Relaxed structures: Pnma NdBO3(011) on P42/mnm SnO2(101)

1 cell of NdBO3(011) on 2 of SnO2(101), with [100] along [10-1]; the film is strained by +0.6% and −0.2% in the plane and −0.2% along its normal. The learned potential PET-MAD placed the film on the substrate, for up to three pairs of terminations. DFT then relaxed up to 6 Å on each side of the interface, with the rest of the substrate held and the rest of the film rigid, and the same atoms of each slab alone.

The interface (20 B, 20 Nd, 116 O and 28 Sn atoms), relaxed in r2SCAN+rVV10:
184
Lattice="0 5.7317 0 -9.5039 0 0 0 0 53.76" pbc="T T F"
O -8.627 0.989 6.981
O -3.876 0.989 6.981
O -8.009 3.851 6.98
O -3.257 3.851 6.98
Sn -7.309 2.227 7.854
Sn -2.557 2.227 7.854
Sn -9.322 5.092 7.854
Sn -4.57 5.092 7.854
O -6.218 0.513 8.552
O -1.466 0.513 8.552
O -5.663 3.379 8.554
O -0.911 3.379 8.554
O -8.049 2.027 9.735
O -3.297 2.027 9.735
O -8.584 4.892 9.736
O -3.832 4.892 9.736
Sn -7.097 0.357 10.461
Sn -2.345 0.357 10.461
Sn -4.784 3.222 10.461
Sn -0.032 3.222 10.461
O -5.679 1.568 11.282
O -0.927 1.568 11.282
O -6.204 4.433 11.28
O -1.452 4.433 11.28
O -8.052 0.232 12.309
O -3.3 0.232 12.309
O -8.58 3.098 12.309
O -3.828 3.098 12.309
Sn -4.752 1.436 13.121
Sn 0 1.436 13.121
Sn -7.128 4.302 13.121
Sn -2.376 4.302 13.121
O -6.204 2.64 13.933
O -1.452 2.64 13.933
O -5.676 5.506 13.933
O -0.923 5.506 13.933
O -8.58 1.306 14.966
O -3.828 1.306 14.966
O -8.052 4.172 14.966
O -3.3 4.172 14.966
Sn -7.128 2.51 15.778
Sn -2.376 2.51 15.778
Sn -4.752 5.376 15.778
Sn 0 5.376 15.778
O -6.204 0.848 16.59
O -1.452 0.848 16.59
O -5.676 3.714 16.59
O -0.923 3.714 16.59
O -8.052 2.38 17.623
O -3.3 2.38 17.623
O -8.58 5.246 17.623
O -3.828 5.246 17.623
Sn -7.128 0.718 18.435
Sn -2.376 0.718 18.435
Sn -4.752 3.584 18.435
Sn 0 3.584 18.435
O -5.676 1.922 19.247
O -0.923 1.922 19.247
O -6.204 4.788 19.247
O -1.452 4.788 19.247
O -8.039 0.606 20.29
O -3.305 0.589 20.276
O -3.856 3.445 20.298
O -8.593 3.482 20.296
Sn -9.499 1.802 21.084
Sn -4.76 1.752 21.102
Sn -7.115 4.691 21.102
Sn -2.415 4.66 21.077
O -0.925 0.116 21.839
O -6.261 2.956 21.781
O -1.496 2.981 21.816
O -5.64 0.099 21.939
O -8.605 1.612 22.97
O -3.849 1.666 22.99
O -8.044 4.512 23.001
O -3.262 4.578 23.007
Sn -7.061 2.779 23.616
Sn -2.364 2.838 23.656
Sn -0.136 5.635 23.695
Sn -4.774 5.697 23.921
O -5.608 3.937 24.426
O -0.884 3.969 24.428
O -6.189 1.256 24.503
O -1.369 1.278 24.488
O -4.055 0.517 25.823
O -3.038 3.264 26.106
O -7.841 2.21 26.208
Nd -5.38 2.605 26.394
Nd -0.665 2.567 26.359
O -9.071 4.803 26.649
O -6.62 4.699 26.891
B -3.29 0.691 26.98
O -1.954 0.565 27.085
B -7.902 4.633 27.316
B -2.999 3.617 27.445
B -7.809 1.829 27.519
O -3.994 1.155 28.107
O -4.135 3.925 28.141
O -8.973 1.639 28.222
O -1.864 3.447 28.212
O -6.662 1.81 28.258
O -8.045 4.472 28.732
Nd -5.744 5.433 28.94
Nd -0.719 5.454 28.852
Nd -3.363 2.576 30.198
Nd -8.106 2.656 30.303
O -0.957 1.647 30.371
O -5.699 3.454 30.386
O -2.316 4.642 30.933
O -7.086 0.592 30.959
O -4.712 0.57 31.029
O -9.449 4.495 31.003
B -5.922 0.691 31.665
B -0.955 1.702 31.743
B -1.144 4.571 31.652
B -5.732 3.552 31.754
O -2.164 1.819 32.38
O -6.929 3.636 32.406
O -9.309 1.753 32.469
O -4.591 3.388 32.485
O -5.953 0.717 33.037
O -1.167 4.647 33.025
Nd -8.279 5.452 33.146
Nd -3.534 5.535 33.121
Nd -1.262 2.674 34.529
O -3.588 1.677 34.637
Nd -6.008 2.593 34.552
O -8.375 3.476 34.647
O -0.231 0.641 35.203
O -4.948 4.732 35.185
O -7.375 0.57 35.295
O -2.609 4.495 35.269
B -8.586 0.691 35.931
B -3.808 4.571 35.919
B -3.619 1.702 36.009
B -8.396 3.552 36.02
O -4.828 1.819 36.646
O -2.469 1.753 36.735
O -0.089 3.636 36.672
O -7.255 3.388 36.751
O -8.617 0.717 37.303
O -3.831 4.647 37.291
Nd -6.198 5.535 37.387
Nd -1.439 5.452 37.412
Nd -8.672 2.593 38.818
Nd -3.926 2.674 38.795
O -6.252 1.677 38.903
O -1.535 3.476 38.913
O -2.894 0.641 39.469
O -5.273 4.495 39.535
O -7.611 4.732 39.451
O -0.535 0.57 39.562
B -1.746 0.691 40.197
B -6.471 4.571 40.185
B -6.282 1.702 40.275
B -1.555 3.552 40.286
O -7.492 1.819 40.912
O -2.753 3.636 40.938
O -5.133 1.753 41.001
O -0.415 3.388 41.017
O -1.769 0.698 41.572
O -6.507 4.631 41.559
Nd -4.096 5.443 41.742
Nd -8.853 5.567 41.705
Nd -1.809 2.618 43.161
Nd -6.56 2.658 43.161
O -8.926 1.73 43.276
O -4.187 3.503 43.293
O -5.448 0.612 43.934
O -0.693 4.669 43.905
O -3.092 0.667 43.976
O -7.841 4.605 43.959
B -9.035 4.613 44.647
B -4.284 0.664 44.672
B -8.952 1.694 44.68
B -4.205 3.569 44.696
O -7.743 1.711 45.308
O -0.683 1.714 45.263
O -5.438 3.568 45.284
O -2.994 3.571 45.32
Nd -6.639 5.473 45.883
Nd -1.884 5.534 45.88
O -4.291 0.507 46.025
O -9.048 4.768 46.002

The strained slab of Pnma NdBO3(011) alone (20 B, 20 Nd and 60 O atoms), relaxed in r2SCAN+rVV10:
100
Lattice="0 5.7317 0 -9.5039 0 0 0 0 33.6" pbc="T T F"
O -7.825 1.953 6.877
O -3.071 3.354 6.89
Nd -0.729 2.62 7.104
Nd -5.476 2.69 7.1
O -4.389 0.706 7.572
O -1.936 0.703 7.628
O -9.141 4.602 7.561
O -6.686 4.605 7.605
B -3.179 0.727 8.2
B -7.828 1.762 8.223
B -3.079 3.552 8.237
B -7.926 4.593 8.181
O -9.014 1.732 8.93
O -4.268 3.592 8.937
O -6.665 1.806 8.97
O -1.917 3.505 8.986
O -3.212 0.715 9.598
O -7.951 4.625 9.58
Nd -5.579 5.494 9.681
Nd -0.82 5.546 9.68
Nd -3.292 2.588 11.126
Nd -8.04 2.728 11.096
O -0.864 1.727 11.204
O -5.634 3.533 11.214
O -7.007 0.681 11.768
O -9.383 4.546 11.834
O -2.245 4.686 11.771
O -4.646 0.622 11.86
B -5.856 0.743 12.496
B -1.078 4.623 12.483
B -0.889 1.754 12.574
B -5.666 3.604 12.585
O -2.098 1.871 13.211
O -6.863 3.688 13.237
O -9.243 1.805 13.3
O -4.525 3.44 13.316
O -5.887 0.769 13.868
O -1.101 4.699 13.856
Nd -8.213 5.504 13.977
Nd -3.468 5.587 13.952
Nd -5.942 2.645 15.383
Nd -1.196 2.725 15.36
O -3.522 1.729 15.468
O -8.309 3.528 15.478
O -0.165 0.693 16.034
O -4.881 4.785 16.016
O -7.309 0.622 16.126
O -2.543 4.546 16.1
B -3.741 4.623 16.75
B -8.52 0.743 16.762
B -3.553 1.754 16.84
B -8.329 3.604 16.851
O -4.762 1.871 17.477
O -0.023 3.688 17.503
O -2.403 1.805 17.566
O -7.189 3.44 17.582
O -8.551 0.769 18.134
O -3.765 4.699 18.122
Nd -1.373 5.504 18.243
Nd -6.131 5.587 18.218
Nd -8.606 2.645 19.649
Nd -3.86 2.725 19.626
O -6.185 1.729 19.735
O -1.469 3.528 19.744
O -2.828 0.693 20.3
O -7.545 4.785 20.282
O -0.469 0.622 20.392
O -5.207 4.546 20.366
B -1.679 0.743 21.028
B -6.405 4.623 21.016
B -6.216 1.754 21.106
B -1.489 3.604 21.117
O -7.426 1.871 21.743
O -5.067 1.805 21.832
O -0.349 3.44 21.849
O -2.687 3.688 21.769
O -1.703 0.75 22.403
O -6.441 4.683 22.39
Nd -8.787 5.619 22.536
Nd -4.03 5.495 22.573
Nd -6.494 2.711 23.992
Nd -1.743 2.67 23.992
O -8.86 1.782 24.107
O -4.121 3.555 24.124
O -0.627 4.721 24.736
O -5.382 0.664 24.765
O -3.026 0.719 24.807
O -7.774 4.657 24.79
B -4.217 0.716 25.503
B -8.886 1.746 25.511
B -4.139 3.621 25.527
B -8.969 4.665 25.478
O -7.677 1.763 26.139
O -0.617 1.766 26.094
O -5.372 3.62 26.115
O -2.928 3.623 26.151
Nd -6.573 5.525 26.714
Nd -1.818 5.586 26.711
O -8.982 4.82 26.833
O -4.225 0.559 26.856
